Relaxed surfaces of FeC3O3S (P-1)

Miller indices refer to the conventional cell with roughly a = 6.5 Å, b = 7.7 Å, c = 11.4 Å, alpha = 83.9°, beta = 75.7°, gamma = 78.7°. A slab's termination, or an adsorbate's site, needn't be the most stable one. Unless it was free, the lattice is the bulk crystal's, which may come from another functional.

A (001) slab (12 C, 4 Fe, 12 O and 4 S atoms), relaxed in RPBE:
32
Lattice="6.3317 0 0 1.477 7.3692 0 0 0 23.36" pbc="T T F"
O 1.146 2.734 6.121
S 2.795 6.13 6.312
C 1.275 1.826 6.831
S 4.672 6.668 6.916
O 4.593 2.71 7.365
C 4.179 3.719 7.754
Fe 1.476 0.389 7.879
Fe 3.513 5.284 8.279
C 6.256 0.331 8.724
C 1.996 4.702 8.991
O 5.273 0.291 9.337
C 2.212 1.121 9.326
O 1.009 4.306 9.449
C 4.281 5.428 9.889
O 2.636 1.594 10.294
O 4.725 5.497 10.954
O 5.999 2.288 12.406
O 1.756 6.192 13.066
C 6.442 2.358 13.471
O 3.383 3.48 13.911
O 3.973 0.126 14.023
C 2.179 6.664 14.034
C 2.395 3.083 14.369
C 2.991 0.085 14.636
Fe 0.878 2.502 15.081
Fe 1.438 0.027 15.481
C 6.544 4.066 15.606
O 6.13 5.075 15.995
S 6.052 1.117 16.444
C 3.116 5.959 16.529
S 1.597 1.655 17.048
O 3.246 5.052 17.239

A (001) slab with H added as an adsorbate (12 C, 4 Fe, 1 H, 12 O and 4 S atoms, net moment 1 μB), relaxed in RPBE with the first 19 atoms held:
33
Lattice="6.3317 0 0 1.477 7.3692 0 0 0 23.36" pbc="T T F"
O 1.146 2.734 4.871
S 2.795 6.13 5.062
C 1.275 1.826 5.581
S 4.672 6.668 5.666
O 4.593 2.71 6.115
C 4.179 3.719 6.504
Fe 1.476 0.389 6.629
Fe 3.513 5.284 7.029
C 6.256 0.331 7.474
C 1.996 4.702 7.741
O 5.273 0.291 8.087
C 2.212 1.121 8.076
O 1.009 4.306 8.199
C 4.281 5.428 8.639
O 2.636 1.594 9.044
O 4.725 5.497 9.704
O 5.999 2.288 11.156
O 1.756 6.192 11.816
C 6.442 2.358 12.221
O 3.311 3.567 12.626
C 2.14 6.661 12.804
O 3.945 0.122 12.893
H 5.908 4.851 13.004
C 2.315 3.223 13.116
C 2.94 0.084 13.472
Fe 0.823 2.606 13.818
C 6.279 4.29 13.886
Fe 1.361 0.043 14.263
O 6.173 4.715 15.019
S 5.98 1.227 15.189
C 3.024 5.981 15.352
S 1.54 1.726 15.792
O 3.154 5.087 16.073

A (001) slab with H added as an adsorbate (12 C, 4 Fe, 1 H, 12 O and 4 S atoms, net moment 1 μB), relaxed in RPBE with the first 19 atoms held:
33
Lattice="6.3317 0 0 1.477 7.3692 0 0 0 23.36" pbc="T T F"
O 1.146 2.734 4.871
S 2.795 6.13 5.062
C 1.275 1.826 5.581
S 4.672 6.668 5.666
O 4.593 2.71 6.115
C 4.179 3.719 6.504
Fe 1.476 0.389 6.629
Fe 3.513 5.284 7.029
C 6.256 0.331 7.474
C 1.996 4.702 7.741
O 5.273 0.291 8.087
C 2.212 1.121 8.076
O 1.009 4.306 8.199
C 4.281 5.428 8.639
O 2.636 1.594 9.044
O 4.725 5.497 9.704
O 5.999 2.288 11.156
O 1.756 6.192 11.816
C 6.442 2.358 12.221
O 3.668 0.485 12.507
O 3.366 3.633 12.729
C 2.201 6.443 12.852
C 2.754 0.329 13.205
C 2.377 3.209 13.161
Fe 0.885 2.53 13.843
Fe 2.966 7.112 14.32
H 4.216 6.301 14.423
C 6.493 4.052 14.5
O 6.023 5.006 14.967
S 6.057 1.071 15.108
C 2.777 5.823 15.579
S 1.59 1.494 15.823
O 2.852 4.98 16.368
